Relaxed structures: amorphous SiO2/HfO2 with an oxide layer of 50% B and 50% Ho

Each slab has the added oxide between SiO2 below and HfO2 above. Learned potentials melted, quenched and relaxed it. DFT then relaxed only its middle, for up to 12 steps.

A slab (B4Hf24Ho4O108Si24), relaxed in r2SCAN:
164
Lattice="10.5 0 0 0 10.5 0 0 0 29" pbc="T T F"
O 8.34 2.939 5.184
O 9.342 5.638 5.423
O 2.795 9.296 5.614
O 0.24 7.899 5.747
O 4.373 0.968 5.772
O 0.444 3.66 5.782
Si 9.357 4.074 5.87
O 2.63 5.498 5.888
O 7.881 7.636 6.144
O 5.598 9.187 6.194
O 5.832 3.13 6.312
Si 9.432 7.019 6.291
Si 4.148 9.952 6.319
O 2.979 3.093 6.388
Si 1.805 4.212 6.513
O 5.072 6.774 6.481
Si 1.552 8.604 6.487
Si 4.413 2.364 6.62
Si 7.42 2.819 6.592
Si 6.339 7.835 6.758
Si 3.541 6.37 6.936
O 8.438 3.956 7.268
O 2.469 7.542 7.351
O 0.802 9.751 7.35
O 7.462 1.465 7.525
O 9.897 6.681 7.831
O 3.784 10.035 7.912
O 1.189 4.68 7.97
O 4.423 2.023 8.208
O 3.766 5.393 8.211
O 6.7 7.83 8.336
Si 0.62 0.262 8.589
O 9.77 1.144 8.576
O 1.883 1.278 8.59
Si 3.447 0.871 8.773
Si 0.252 5.694 8.831
Si 8.202 1.289 8.98
O 8.041 2.766 9.599
O 9.951 4.624 9.698
Si 6.818 6.881 9.665
O 7.05 0.45 9.794
O 7.543 5.414 9.777
Si 4.148 5.508 9.82
O 0.851 6.717 9.905
O 5.274 6.641 10.012
O 0.606 9.977 10.017
O 4.185 0.64 10.221
Si 8.522 4.157 10.218
O 4.638 4.1 10.416
Si 5.728 0.863 10.738
O 7.56 7.899 10.661
O 3.02 5.957 10.873
Si 1.696 6.729 11.29
O 5.945 2.285 11.479
Si 0.666 9.299 11.48
O 1.946 8.317 11.59
O 8.838 3.664 11.741
O 9.871 8.361 11.746
Si 5.247 3.713 11.895
O 5.912 10.285 11.945
Si 8.378 7.842 12.031
O 6.406 4.813 12.287
O 8.385 0.975 12.355
O 1.018 6.079 12.593
O 8.16 6.419 12.746
O 0.854 10.372 12.671
Si 9.07 2.439 12.766
Si 7.232 10.424 12.833
O 0.213 2.169 12.923
O 4.197 3.56 13.103
O 7.783 8.927 13.09
B 1.05 1.132 13.243
B 7.049 5.584 13.232
O 2.09 1.225 14.113
O 8.602 2.895 14.203
O 6.858 0.345 14.346
Si 1.039 6.102 14.251
O 6.793 5.71 14.52
O 1.688 4.646 14.692
O 10.004 5.883 14.834
O 1.698 7.48 14.767
Ho 3.228 3.058 14.852
Ho 2.586 9.406 15.004
B 6.232 1.228 15.241
Ho 8.274 7.151 15.335
O 9.598 8.998 15.3
O 4.932 1.63 15.357
Ho 10.18 3.7 15.432
O 4.489 8.822 15.602
Hf 8.686 0.121 15.793
O 10.205 1.433 15.806
O 7.07 1.498 16.27
O 7.228 9.56 16.978
O 1.749 9.854 16.981
O 1.47 3.153 17.148
O 4.066 3.547 17.177
O 6.624 6.838 17.209
O 9.155 7.234 17.289
Hf 5.345 8.585 17.328
O 9.328 3.366 17.446
O 4.045 6.788 17.434
O 6.545 3.593 17.496
O 4.509 0.009 17.647
Hf 5.376 1.892 17.55
Hf 0.16 8.565 17.686
O 9.55 10.405 17.674
Hf 0.135 1.76 17.784
Hf 5.464 5.245 17.82
O 0.953 6.599 17.953
Hf 2.756 3.319 18.807
B 0.497 5.603 18.809
O 6.912 1.494 18.905
Hf 7.992 3.32 18.908
Hf 8 6.988 18.913
Hf 2.886 10.277 18.865
O 1.716 1.463 19.045
Hf 2.816 6.9 18.988
Hf 7.921 10.212 18.97
O 7.015 5.222 19.23
O 1.631 8.656 19.154
O 4.219 1.889 19.314
O 1.597 4.975 19.346
O 9.725 5.406 19.29
O 4.14 8.572 19.294
O 6.806 8.592 19.273
O 9.415 1.749 19.435
O 4.173 5.113 19.384
O 9.446 8.612 19.393
O 3.062 3.407 21.045
O 8.313 3.407 21.035
O 3.063 6.906 21.046
O 8.314 6.906 21.035
O 3.062 10.409 21.046
O 8.313 10.408 21.035
O 0.34 3.404 21.235
O 5.588 3.402 21.24
O 0.341 6.904 21.233
O 5.588 6.901 21.238
O 0.339 10.402 21.236
O 5.588 10.402 21.24
Hf 4.475 1.653 21.532
Hf 9.727 1.653 21.52
Hf 4.475 5.152 21.532
Hf 9.727 5.153 21.52
Hf 4.476 8.652 21.53
Hf 9.727 8.652 21.52
Hf 1.81 3.402 22.628
Hf 7.064 3.401 22.622
Hf 1.809 6.902 22.627
Hf 7.064 6.901 22.621
Hf 1.81 10.402 22.628
Hf 7.064 10.401 22.622
O 0.663 1.652 23.048
O 3.104 1.656 23.004
O 8.357 1.655 22.992
O 0.663 5.154 23.049
O 3.104 5.153 23.003
O 8.357 5.154 22.99
O 0.662 8.651 23.05
O 3.104 8.655 23.002
O 8.356 8.654 22.989
O 5.917 1.652 23.053
O 5.917 5.152 23.053
O 5.916 8.651 23.053

A slab (B4Hf24Ho4O108Si24), relaxed in r2SCAN:
164
Lattice="10.5 0 0 0 10.5 0 0 0 29" pbc="T T F"
O 6.88 1.986 5.385
O 9.453 3.037 5.375
O 0.9 5.006 5.478
O 8.8 5.603 5.599
O 7.811 8.13 5.62
O 8.746 0.333 5.758
O 3.539 5.602 5.776
O 6.226 5.941 5.878
O 4.389 0.881 6.037
Si 8.409 1.913 5.961
Si 9.922 4.499 5.995
O 1.839 7.519 5.989
O 4.967 3.49 6.084
Si 2.026 5.938 6.242
Si 7.684 6.596 6.221
Si 5.539 1.998 6.308
O 10.185 8.838 6.307
O 2.057 10.131 6.289
Si 4.941 5.082 6.394
Si 8.664 9.329 6.368
Si 1.22 8.806 6.731
Si 3.386 0.126 7.079
O 8.416 2.32 7.532
O 10.035 4.465 7.623
O 1.813 5.718 7.843
O 7.998 6.759 7.836
O 3.985 9.291 7.764
O 5.978 1.661 7.853
O 8.048 9.364 7.888
O 4.933 5.23 7.998
O 3.024 1.074 8.322
O 1.68 3.224 8.421
O 1.264 8.725 8.353
Si 0.859 4.606 8.537
O 5.887 7.891 8.547
Si 7.259 2.281 8.647
Si 7.469 8.053 8.688
Si 4.512 8.521 9.066
Si 2.803 2.378 9.193
O 6.733 3.695 9.245
Si 5.261 4.374 9.322
O 4.142 3.22 9.47
O 10.107 10.307 9.625
O 3.592 7.33 9.674
O 7.869 1.396 9.831
Si 0.621 9.036 9.813
O 0.716 4.912 10.122
O 7.827 8.11 10.238
O 4.764 9.548 10.328
Si 9.192 0.79 10.517
O 10.346 7.782 10.481
O 2.283 1.845 10.607
O 5.143 5.374 10.591
O 8.648 5.663 10.927
O 1.797 9.49 10.857
Si 3.994 6.439 10.983
O 10.147 1.97 11.089
Si 8.913 7.223 11.097
O 2.729 5.7 11.615
Si 1.149 2.051 11.714
Si 1.257 5.025 11.659
O 8.586 10.456 11.748
Si 4.765 9.134 11.881
O 4.592 7.524 12.069
O 1.328 3.526 12.319
O 6.229 9.419 12.543
Si 1.924 9.824 12.451
O 0.32 5.796 12.707
O 8.653 7.49 12.706
O 1.414 0.851 12.78
O 3.611 9.911 12.77
Si 7.452 10.493 12.86
Ho 8.654 5.008 12.963
O 6.743 1.396 13.232
O 1.219 8.759 13.353
O 6.525 5.586 13.521
O 8.261 3.132 13.844
Ho 7.039 7.732 14.149
B 7.468 2.155 14.213
O 8.158 9.887 14.166
Ho 0.434 7.133 14.439
B 5.998 5.15 14.684
O 5.211 4.037 14.83
O 9.102 5.905 15.058
Ho 4.126 0.129 15.213
O 5.822 9.358 15.331
O 1.893 5.959 15.411
O 7.303 1.687 15.514
O 6.299 5.97 15.782
O 2.734 9.221 15.752
O 3.693 2.565 15.928
B 4.816 3.341 15.946
O 8.283 8.143 16.014
Hf 7.577 10.058 16.087
Hf 8.081 6.133 16.709
O 5.647 3.361 17.093
O 8.887 0.644 17.327
O 8.393 4.08 17.321
Hf 1.987 5.828 17.276
O 0.822 7.678 17.308
O 3.597 0.526 17.352
O 0.851 3.955 17.383
O 6.305 0.481 17.514
O 1.142 0.662 17.487
Hf 7.538 2.267 17.602
Hf 2.336 9.314 17.626
Hf 2.352 2.387 17.687
O 3.414 7.211 17.846
O 3.322 4.417 17.937
O 6.814 7.68 17.991
O 9.05 6.08 18.55
Hf 9.984 4.128 18.818
B 7.381 8.645 18.783
Hf 4.904 0.569 18.916
Hf 10.197 0.7 18.882
O 8.685 8.943 18.922
Hf 4.919 3.931 18.967
Hf 4.969 7.589 18.968
Hf 10.288 7.58 19.009
O 8.966 2.373 19.124
O 3.827 9.326 19.131
O 3.7 2.24 19.18
O 0.963 2.347 19.404
O 6.275 2.352 19.391
O 5.743 5.743 19.418
O 0.939 5.842 19.396
O 0.86 9.377 19.396
O 6.357 9.298 19.499
O 4.994 0.575 21.095
O 10.243 0.572 21.091
O 4.993 4.072 21.096
O 10.242 4.067 21.087
O 4.993 7.572 21.094
O 10.241 7.571 21.087
O 2.274 0.571 21.286
O 7.523 0.577 21.289
O 2.273 4.074 21.282
O 7.522 4.074 21.289
O 2.272 7.572 21.287
O 7.522 7.575 21.294
Hf 1.158 2.321 21.568
Hf 6.408 2.325 21.578
Hf 1.16 5.821 21.569
Hf 6.41 5.824 21.579
Hf 1.16 9.322 21.571
Hf 6.411 9.326 21.577
Hf 3.746 0.572 22.678
Hf 8.997 0.574 22.678
Hf 3.744 4.072 22.678
Hf 8.998 4.072 22.676
Hf 3.746 7.571 22.679
Hf 9 7.572 22.679
O 10.296 2.323 23.047
O 10.296 5.82 23.044
O 10.296 9.317 23.047
O 2.601 2.324 23.094
O 5.043 2.322 23.055
O 7.852 2.325 23.103
O 2.601 5.822 23.1
O 5.044 5.823 23.054
O 7.854 5.823 23.105
O 2.602 9.323 23.101
O 5.044 9.322 23.051
O 7.854 9.328 23.105

A slab (B4Hf24Ho4O108Si24), relaxed in r2SCAN:
164
Lattice="10.5 0 0 0 10.5 0 0 0 29" pbc="T T F"
O 8.882 0.385 5.075
O 0.942 1.291 5.169
O 3.593 0.827 5.302
O 0.524 9.231 5.298
O 6.196 0.616 5.388
O 0.556 6.672 5.529
Si 10.387 0.167 5.655
O 2.601 3.229 5.81
Si 7.65 1.052 5.921
Si 2.325 1.642 5.911
O 7.774 2.646 5.868
O 9.667 4.363 6.026
O 2.803 8.039 6.034
O 5.389 7.23 6.217
Si 1.197 8.036 6.15
Si 4.857 0.524 6.286
O 7.023 5.058 6.291
Si 8.195 3.984 6.647
O 4.294 5.002 6.622
Si 0.125 5.529 6.596
Si 5.708 5.776 6.879
Si 4.173 8.086 6.895
Si 2.924 4.26 7.026
O 4.696 9.592 6.987
O 10.269 0.291 7.265
O 1.544 5.079 7.256
O 7.701 0.554 7.473
O 2.305 1.253 7.514
O 4.858 1.587 7.544
O 9.619 6.216 7.69
O 0.794 8.129 7.748
O 8.339 3.732 8.244
O 8.791 8.791 8.17
Si 8.999 10.402 8.175
Si 3.509 1.893 8.421
O 3.242 3.494 8.431
O 3.883 7.493 8.388
Si 9.894 7.629 8.426
O 5.988 5.991 8.466
Si 5.206 7.169 9.288
O 6.255 8.398 9.278
O 9.643 0.302 9.611
O 3.678 1.201 9.84
Si 8.026 3.868 9.845
O 6.908 0.075 10.035
O 9.951 7.429 10.039
B 6.085 9.531 10.062
O 0.696 2.441 10.367
O 8.549 2.447 10.51
O 6.594 4.021 10.535
O 8.976 5.04 10.474
Si 9.886 1.538 10.558
O 4.789 6.751 10.802
O 5.03 9.451 10.961
O 1.694 4.777 11.151
Si 9.359 6.439 11.161
Si 3.655 1.101 11.465
Si 1.495 3.227 11.567
Ho 7.014 1.086 11.902
O 2.864 2.475 11.875
O 7.951 6.992 11.877
O 2.321 7.321 11.873
O 2.764 10.276 11.893
Ho 5.986 5.48 11.986
O 9.903 0.884 12.081
Hf 3.946 8.423 12.233
O 5.014 1.278 12.274
Si 1.546 5.973 12.261
O 10.437 6.286 12.346
O 7.649 9.684 12.71
O 0.681 3.062 12.966
Si 7.421 8.161 12.984
O 5.861 7.688 13.189
B 9.515 1.593 13.254
O 8.433 2.389 13.357
Ho 1.095 10.006 13.398
O 4.709 4.887 13.488
O 2.061 5.321 13.649
O 3.098 8.854 14.024
O 10.119 1.147 14.394
O 8.217 7.743 14.396
Si 3.43 4.88 14.453
O 10.477 8.605 14.498
Hf 1.292 2.588 14.817
O 2.057 0.685 14.933
O 3.128 3.405 15.115
B 9.403 8.221 15.145
O 6.786 1.59 15.252
Hf 8.576 2.514 15.626
O 3.503 5.982 15.612
O 4.739 0.633 15.83
B 6.16 0.574 15.838
O 10.381 3.411 15.835
Hf 3.194 9.661 15.856
Ho 6.868 7.728 16.185
O 9.123 8.181 16.493
O 4.845 8.517 16.604
O 6.728 10.06 16.568
O 8.863 1.19 16.955
O 7.854 4.045 16.979
O 5.827 5.97 17.008
O 2.279 8.276 17.071
Hf 4.091 2.034 17.225
Hf 3.751 6.856 17.294
O 2.73 0.238 17.512
O 2.46 2.944 17.747
O 5.321 3.512 17.659
Si 6.471 4.644 17.713
O 9.466 6.15 18.341
O 7.156 7.968 18.315
Hf 5.722 9.533 18.393
O 2.903 5.657 18.625
Hf 9.224 8.025 18.616
O 4.915 0.912 18.725
O 10.417 9.825 18.787
Hf 9.005 0.941 18.855
O 10.262 2.551 18.887
Hf 9.094 4.313 18.913
Hf 1.974 9.501 18.947
O 4.061 8.297 19.022
O 7.102 5.082 19.173
O 7.527 10.109 19.335
O 7.818 2.584 19.417
Hf 1.606 2.809 19.435
O 1.055 7.545 19.427
O 0.789 4.761 19.74
Si 1.726 6.093 19.653
O 2.32 0.962 19.887
O 5.271 2.77 20.612
O 5.289 6.25 20.597
O 5.332 9.742 20.582
Hf 4.262 1.033 20.847
O 8.752 7.892 20.803
O 8.889 0.901 21.004
O 2.871 3.073 21.046
O 8.809 4.569 20.952
O 2.76 6.21 21.008
O 2.794 9.409 21.008
Hf 4.391 7.998 21.099
Hf 4.479 4.508 21.184
Hf 7.29 2.737 21.338
Hf 7.29 6.24 21.337
Hf 7.29 9.738 21.341
O 6.4 0.988 21.963
O 0.375 2.728 21.994
O 6.402 4.488 21.956
O 0.374 6.233 21.997
O 6.399 7.988 21.965
O 0.374 9.732 22.006
Hf 9.812 0.986 22.71
Hf 9.814 4.486 22.698
Hf 9.812 7.986 22.706
O 3.453 0.984 22.884
Hf 2.126 2.733 22.931
O 3.454 4.488 22.882
Hf 2.127 6.234 22.933
O 3.457 7.986 22.894
Hf 2.127 9.731 22.936
O 8.598 2.735 23.057
O 8.596 6.23 23.053
O 8.595 9.732 23.063
O 1.087 0.986 23.779
O 1.087 4.481 23.77
O 1.086 7.98 23.778

A slab (B4Hf24Ho4O108Si24), relaxed in r2SCAN:
164
Lattice="10.5 0 0 0 10.5 0 0 0 29" pbc="T T F"
O 8.595 2.858 5.247
O 0.786 3.398 5.423
O 10.207 0.818 5.511
O 5.875 2.416 5.568
O 2.65 5.409 5.585
O 3.262 2.797 5.722
Si 10.053 2.413 5.849
O 3.583 8.041 5.795
O 1.741 9.798 5.787
O 4.184 0.282 6.007
Si 7.246 3.088 6.148
Si 2.167 3.931 6.127
O 9.866 8.601 6.205
Si 4.482 1.883 6.252
Si 0.245 10.005 6.321
O 7.181 4.684 6.431
O 5.073 6.066 6.359
Si 3.532 6.531 6.399
O 7.477 7.368 6.397
Si 3.209 9.513 6.383
Si 6.567 6.095 6.934
Si 8.673 8.107 7.229
O 10.048 2.59 7.459
O 7.49 2.323 7.557
O 4.572 2.184 7.842
O 2.063 4.099 7.761
O 2.935 6.519 7.92
O 0.291 10.341 7.912
O 3.147 9.309 7.985
O 8.343 9.506 8.024
Si 8.811 2.454 8.479
O 8.938 7.068 8.498
O 6.499 6.269 8.555
Si 2.335 5.307 8.832
Si 9.527 10.202 8.921
O 5.432 10.374 8.927
Si 4.995 1.49 9.297
Si 3.914 9.897 9.289
O 8.994 1.127 9.4
Si 7.696 6.741 9.5
O 8.995 3.6 9.59
O 1.081 5.901 9.687
O 3.471 0.876 9.816
O 3.459 4.888 9.926
O 9.917 9.279 10.168
O 5.904 2.225 10.325
O 7.158 7.94 10.433
O 3.806 8.766 10.467
O 8.076 5.664 10.618
Si 8.9 4.354 10.976
Si 0.788 6.026 11.282
Si 3.622 5.33 11.455
O 10.297 4.801 11.652
Si 9.967 8.91 11.713
O 4.547 6.637 11.763
O 0.188 7.451 11.777
Si 4.273 8.258 11.903
O 2.17 5.713 12.078
Si 7.15 7.957 12.053
O 8.14 3.647 12.246
O 4.38 4.114 12.235
O 5.77 8.89 12.367
O 8.473 8.855 12.433
O 0.155 10.15 12.499
O 8.537 1.289 12.896
O 7.09 6.654 12.918
O 4.51 1.425 13.049
O 3.204 8.639 13.036
B 7.952 2.551 13.055
O 2.265 2.783 13.097
Si 3.872 2.846 13.245
Ho 6.284 0.459 13.387
Si 9.925 0.614 13.582
Ho 6.241 4.835 13.553
O 0.257 1.941 13.938
B 1.216 2.908 13.948
O 6.958 2.661 13.955
Si 2.731 8.162 14.536
O 4.349 3.588 14.62
O 1.126 8.257 14.731
O 1.16 3.996 14.801
O 3.499 6.771 14.809
O 9.536 10.225 14.863
O 9.392 6.515 15.172
O 6.428 10.332 15.355
O 6.525 5.417 15.521
O 3.305 9.292 15.592
Ho 3.108 4.945 15.72
Hf 9.863 8.382 15.664
O 9.135 3.059 15.866
Hf 10.163 4.941 16
O 1.349 6.082 16.38
B 9.768 2.085 16.596
O 0.627 2.126 16.797
O 7.974 8.351 16.782
B 3.379 9.331 16.931
Ho 7.104 3.189 17.06
Hf 6.985 6.496 17.107
Hf 6.443 9.868 17.195
O 8.994 1.248 17.346
O 8.467 5.03 17.28
O 4.29 10.177 17.521
O 10.433 8.214 17.637
O 5.577 7.953 17.654
O 2.723 8.462 17.813
O 6.136 1.363 17.862
O 3.009 4.13 17.877
O 5.791 4.874 17.868
O 0.295 4.764 18.088
Hf 1.326 6.787 18.211
Hf 1.464 2.878 18.376
O 2.646 1.445 18.864
O 7.795 9.949 18.989
O 8.064 3.12 19.108
O 8.022 6.647 19.098
Hf 4.531 1.168 19.168
Hf 4.298 8.112 19.239
Hf 9.11 8.396 19.238
Hf 4.395 4.828 19.256
Hf 9.104 4.875 19.271
O 2.975 6.442 19.256
Hf 8.873 1.141 19.377
O 0.051 2.815 19.786
O 5.077 3.011 19.824
O 0.012 6.638 19.794
O 10.231 10.095 19.793
O 5.362 6.54 19.871
O 5.16 9.888 19.86
O 4.027 1.254 21.442
O 9.278 1.259 21.436
O 4.024 4.757 21.44
O 9.273 4.759 21.437
O 4.026 8.257 21.443
O 9.275 8.251 21.44
O 1.303 1.252 21.638
O 6.555 1.254 21.629
O 1.301 4.754 21.643
O 6.551 4.754 21.63
O 1.303 8.247 21.641
O 6.553 8.254 21.631
Hf 0.189 3.003 21.924
Hf 5.437 3.003 21.921
Hf 0.187 6.5 21.93
Hf 5.437 6.503 21.92
Hf 0.19 10.001 21.923
Hf 5.437 10.004 21.924
Hf 2.774 1.251 23.028
Hf 8.024 1.254 23.02
Hf 2.775 4.751 23.029
Hf 8.021 4.753 23.021
Hf 2.775 8.25 23.03
Hf 8.022 8.252 23.022
O 4.068 3.002 23.394
O 6.874 3.003 23.447
O 9.316 3.006 23.392
O 4.071 6.503 23.396
O 6.875 6.504 23.445
O 9.316 6.502 23.401
O 4.068 10.006 23.399
O 6.876 10.004 23.448
O 9.316 10.006 23.39
O 1.626 3.002 23.454
O 1.628 6.501 23.46
O 1.626 9.999 23.453

A slab (B4Hf24Ho4O108Si24), relaxed in r2SCAN:
164
Lattice="10.5 0 0 0 10.5 0 0 0 29" pbc="T T F"
O 2.804 2.815 5.343
O 8.186 3.61 5.324
O 5.684 2.677 5.491
O 4.209 0.537 5.554
O 9.304 6.249 5.581
O 7.726 0.898 5.708
O 0.268 4.088 5.664
O 0.856 7.983 5.766
Si 4.201 2.12 5.916
Si 7.235 2.443 5.999
Si 9.264 4.665 5.998
O 8.827 8.846 6.007
O 6.186 9.282 5.987
O 3.549 8.567 6.074
Si 1.425 3.113 6.235
Si 9.853 7.605 6.317
Si 4.667 9.713 6.375
Si 7.643 9.903 6.4
O 0.707 1.694 6.629
Si 2.077 8.446 6.749
O 1.689 9.894 7.354
O 4.124 2.274 7.522
O 7.365 2.613 7.621
O 1.978 3.761 7.62
O 8.797 4.752 7.552
Si 0.971 0.713 7.912
O 10.065 7.369 7.943
O 2.145 7.383 7.982
O 4.688 10.034 7.963
O 7.71 10.076 8.011
Si 2.926 2.761 8.489
Si 7.881 3.848 8.539
O 10.11 0.345 8.674
O 1.993 1.491 8.919
O 6.371 4.5 8.9
Si 0.854 7.152 8.947
Si 4.976 9.525 9.479
Si 7.661 10.423 9.592
O 3.83 3.386 9.665
O 0.709 8.598 9.742
O 8.626 3.657 9.918
O 6.094 0.063 10
Si 5.331 3.921 10.012
O 5.713 8.113 10.043
Si 10.226 9.832 10.047
O 0.901 6.163 10.248
O 8.678 9.293 10.173
O 3.555 9.562 10.238
O 8.22 1.222 10.4
O 6.24 2.87 10.881
Si 7.876 2.69 11.006
O 4.877 5.092 11.031
O 0.201 0.119 11.341
Si 5.97 8.019 11.671
Si 3.252 9.054 11.748
Si 1.157 6.65 11.83
O 2.174 7.892 11.834
O 6.467 6.603 12.341
O 6.984 9.111 12.259
O 8.583 2.872 12.393
O 4.572 8.368 12.372
Si 5.412 5.356 12.501
O 1.796 5.368 12.618
O 3.089 10.413 12.624
O 10.386 7.214 12.684
Ho 9.664 1.11 12.87
O 6.149 4.208 13.345
O 4.224 5.875 13.463
O 7.319 0.848 13.657
O 9.055 9.338 13.7
Si 7.446 9.749 13.651
O 0.653 2.086 13.943
Si 2.834 5.156 13.86
Si 9.719 7.819 14.049
B 2.905 10.472 13.969
O 3.166 3.628 14.342
Ho 5.532 2.234 14.393
O 2.183 9.441 14.537
O 8.691 6.773 14.642
O 3.419 1.029 14.677
Ho 6.964 5.583 15.008
O 6.743 9.137 14.972
O 2.279 6.01 15.147
Hf 1.855 2.285 15.325
O 0.273 8.269 15.259
B 1.021 9.466 15.256
O 0.574 0.145 15.781
O 5.948 3.686 15.911
O 0.99 4.154 15.877
O 5.855 0.611 16.045
B 1.539 5.391 16.083
B 6.422 9.856 16.076
O 5.824 6.813 16.152
O 1.292 5.95 17.325
O 1.274 2.059 17.407
O 6.562 9.338 17.355
O 3.864 2.114 17.558
O 9.174 1.942 17.657
Hf 5.061 3.883 17.697
O 3.887 5.628 17.686
O 9.192 5.821 17.654
O 1.316 9.072 17.683
O 9.275 9.157 17.673
Hf 0.097 0.338 17.837
Ho 10.351 3.844 17.777
Hf 5.21 7.325 17.884
O 4.122 9.145 17.854
Hf 0.016 7.505 17.957
Hf 5.24 0.514 18.102
O 6.269 2.398 18.403
O 6.373 5.168 18.415
Hf 2.553 2.183 19.165
Hf 2.595 5.645 19.231
O 6.752 7.514 19.209
Hf 2.626 9.113 19.221
Hf 7.916 9.165 19.161
Hf 7.984 1.979 19.264
O 1.402 3.941 19.268
Hf 7.988 5.789 19.251
O 1.454 0.428 19.368
O 6.723 0.262 19.467
O 1.394 7.323 19.456
O 8.893 3.878 19.617
O 9.269 0.338 19.68
O 3.937 0.476 19.688
O 3.943 3.851 19.65
O 3.929 7.332 19.695
O 9.265 7.475 19.68
O 2.788 2.134 21.346
O 8.038 2.142 21.349
O 2.793 5.64 21.345
O 2.791 9.146 21.349
O 8.042 9.139 21.35
O 8.041 5.639 21.351
O 0.066 2.14 21.545
O 5.316 2.137 21.543
O 0.069 5.638 21.539
O 5.319 5.64 21.546
O 0.068 9.139 21.547
O 5.321 9.14 21.54
Hf 4.202 0.388 21.833
Hf 9.454 0.389 21.833
Hf 4.206 3.888 21.829
Hf 9.453 3.889 21.834
Hf 4.207 7.39 21.831
Hf 9.455 7.388 21.834
Hf 1.54 2.138 22.933
Hf 6.787 2.138 22.933
Hf 1.541 5.637 22.928
Hf 6.791 5.638 22.936
Hf 1.54 9.139 22.935
Hf 6.79 9.139 22.933
O 2.833 0.39 23.309
O 8.082 0.391 23.304
O 2.835 3.888 23.299
O 8.084 3.89 23.308
O 2.835 7.391 23.301
O 8.085 7.389 23.306
O 0.392 0.389 23.361
O 5.641 0.388 23.359
O 0.394 3.891 23.358
O 5.642 3.888 23.358
O 0.394 7.386 23.359
O 5.643 7.392 23.361

A slab (B4Hf24Ho4O108Si24), relaxed in r2SCAN:
164
Lattice="10.5 0 0 0 10.5 0 0 0 29" pbc="T T F"
O 7.322 1.73 5.305
O 6.641 9.567 5.385
O 9.236 10.458 5.413
O 0.609 8.67 5.53
O 7.77 4.581 5.623
O 7.495 7.1 5.571
O 1.306 0.767 5.773
O 10.034 6.24 5.836
Si 7.697 0.242 5.857
O 2.22 6.694 6.03
O 4.83 7.526 5.972
Si 6.352 8.117 6.117
Si 0.179 10.134 6.068
O 3.028 2.708 6.244
Si 7.357 3.101 6.211
Si 8.454 5.959 6.213
O 4.219 4.967 6.333
Si 0.727 7.261 6.33
Si 3.73 6.478 6.597
O 5.844 3.1 6.829
Si 1.938 1.7 6.945
Si 4.263 3.494 7
O 8.655 2.882 7.14
O 7.672 0.173 7.491
O 0.671 2.4 7.746
O 6.643 8.289 7.699
O 0.143 10.117 7.698
O 8.443 6.073 7.846
O 0.541 7.594 7.931
O 2.887 0.908 8.032
O 3.634 6.554 8.194
Si 9.725 2.888 8.327
Si 7.491 9.409 8.5
O 3.903 3.24 8.592
Si 0.024 8.908 8.779
O 10.012 4.357 8.962
O 8.891 8.829 9.04
Si 3.306 1.899 9.273
Si 9.026 5.571 9.276
O 3.846 8.916 9.533
O 9.313 1.933 9.587
O 6.403 9.885 9.622
Si 3.683 7.259 9.652
O 7.703 5.066 10.045
O 4.328 1.013 10.202
O 2.135 2.5 10.227
O 2.218 6.768 10.175
O 0.627 9.159 10.238
O 10.028 6.402 10.277
Si 4.911 9.925 10.268
O 4.819 6.832 10.676
Si 0.988 6.221 11.026
O 6.321 2.921 11.082
Si 9.166 1.853 11.204
Si 7.351 4.101 11.289
O 8.196 0.588 11.522
Si 2.365 3.437 11.563
O 1.3 4.699 11.583
O 8.712 3.315 11.773
O 3.876 3.84 11.787
Si 0.632 8.95 11.857
O 5.032 9.729 11.861
O 0.03 1.535 12.012
O 7.609 8.39 11.977
O 0.867 7.371 12.209
Ho 4.939 2.086 12.349
O 1.767 10.024 12.348
O 6.833 5.203 12.41
Ho 5.724 7.636 12.375
Si 8.237 9.758 12.469
O 2.342 2.197 12.736
O 9.825 9.412 12.717
Si 1.249 0.991 12.908
O 7.455 10.287 13.832
Si 6.425 4.99 13.966
O 5.816 3.492 14.206
O 5.481 6.286 14.315
B 6.164 10.161 14.28
O 1.031 0.733 14.482
O 5.606 8.914 14.459
O 5.437 0.808 14.585
O 7.766 5.208 14.865
O 1.357 7.833 14.885
B 1.922 6.644 15.219
O 1.101 5.543 15.291
O 3.451 3.068 15.607
Ho 9.827 6.858 15.564
O 3.179 6.459 15.738
Hf 1.208 9.736 15.726
Hf 5.152 2.369 15.874
Hf 4.832 7.686 15.881
O 9.858 9.125 16.036
O 3.26 9.066 16.389
Ho 2.459 4.521 16.688
O 8.058 7.316 16.734
Hf 7.34 5.427 16.826
O 9.33 4.878 16.95
O 6.206 3.586 17.123
O 5.555 6.327 17.291
O 1.286 0.241 17.415
O 5.572 8.778 17.447
O 4.338 1.222 17.67
O 0.146 7.346 17.702
Hf 9.055 8.765 17.98
O 0.959 3.6 18.148
Hf 4.006 9.752 18.138
O 8.819 0.289 18.346
O 3.81 3.489 18.474
Hf 9.478 4.132 18.707
B 3.934 2.047 18.835
O 7.606 5.098 18.898
O 2.455 5.739 18.9
B 8.88 1.445 19.008
O 8.044 2.538 18.96
Hf 6.023 3.764 19.226
Hf 6.006 7.334 19.187
O 2.345 9.021 19.167
Hf 1.076 0.212 19.324
Hf 1.219 7.274 19.335
O 7.751 8.097 19.253
O 2.627 1.688 19.468
O 10.104 1.78 19.715
Hf 2.136 3.9 19.656
O 10.358 9.002 19.729
O 5.03 2.031 19.802
O 4.848 8.825 19.809
O 5.151 5.455 19.856
O 10.446 5.454 19.859
O 1.025 0.201 21.467
O 6.274 0.201 21.457
O 1.024 3.699 21.464
O 6.272 3.704 21.457
O 1.026 7.204 21.462
O 6.274 7.2 21.455
O 3.747 0.204 21.649
O 3.743 3.701 21.648
O 9 0.201 21.657
O 8.998 3.703 21.656
O 3.748 7.202 21.656
O 8.996 7.205 21.651
Hf 4.863 1.953 21.936
Hf 10.115 1.952 21.948
Hf 4.861 5.451 21.938
Hf 10.111 5.455 21.942
Hf 4.863 8.954 21.936
Hf 10.115 8.952 21.947
Hf 2.281 0.201 23.048
Hf 7.527 0.2 23.043
Hf 2.277 3.7 23.046
Hf 7.524 3.701 23.043
Hf 2.277 7.201 23.047
Hf 7.524 7.201 23.041
O 0.982 1.953 23.424
O 6.231 1.954 23.41
O 0.979 5.456 23.415
O 6.227 5.452 23.413
O 0.985 8.951 23.422
O 6.231 8.953 23.411
O 3.426 1.952 23.465
O 8.672 1.952 23.469
O 3.421 5.448 23.467
O 8.669 5.454 23.466
O 8.673 8.949 23.47
O 3.427 8.955 23.466
